Relaxed crystal structures

Li7O2Br3 (I4/mmm), relaxed in r2SCAN0:
{"group": "I4/mmm", "cell": {"a": 3.91, "c": 21.504}, "sites": [["Li", "2a", 0, 0, 0], ["Li", "4e", 0, 0, 0.1782], ["Li", "8g", 0, 0.5, 0.0922], ["O", "4e", 0, 0, 0.0911], ["Br", "2b", 0, 0, 0.5], ["Br", "4e", 0, 0, 0.312]]}

LiBO2 (I-42d), relaxed in r2SCAN0:
{"group": "I-42d", "cell": {"a": 4.15, "c": 6.497}, "sites": [["Li", "4b", 0, 0, 0.5], ["B", "4a", 0, 0, 0], ["O", "8d", 0.1586, 0.25, 0.125]]}

LiAlO2 (R-3m), relaxed in r2SCAN0:
{"group": "R-3m", "cell": {"a": 2.777, "c": 14.056}, "sites": [["Li", "3a", 0, 0, 0], ["Al", "3b", 0, 0, 0.5], ["O", "6c", 0, 0, 0.2384]]}

Li3PO4 (I-42m), relaxed in r2SCAN0:
{"group": "I-42m", "cell": {"a": 4.293, "c": 8.144}, "sites": [["P", "2a", 0, 0, 0], ["Li", "2b", 0, 0, 0.5], ["Li", "4d", 0, 0.5, 0.25], ["O", "8i", 0.2062, 0.2062, 0.109]]}

LiB3O5 (P1), relaxed in r2SCAN0:
{"group": "P1", "cell": {"a": 4.784, "b": 4.288, "c": 4.087, "alpha": 62.15, "beta": 74.35, "gamma": 86.79}, "sites": [["Li", "1a", 0.8, 0.4, 0], ["B", "1a", 0.0263, 0.8103, 0.201], ["B", "1a", 0.2085, 0.2212, 0.4686], ["B", "1a", 0.4993, 0.6873, 0.4352], ["O", "1a", 0.0162, 0.0899, 0.8439], ["O", "1a", 0.0932, 0.4928, 0.1843], ["O", "1a", 0.272, 0.911, 0.3596], ["O", "1a", 0.484, 0.3721, 0.4397], ["O", "1a", 0.7466, 0.7851, 0.4818]]}

Li5BrF4 (I4/m), relaxed in r2SCAN0:
{"group": "I4/m", "cell": {"a": 6.775, "c": 4.772}, "sites": [["Br", "2a", 0, 0, 0], ["F", "8h", 0.4047, 0.2078, 0], ["Li", "2b", 0, 0, 0.5], ["Li", "8h", 0.1473, 0.3333, 0]]}
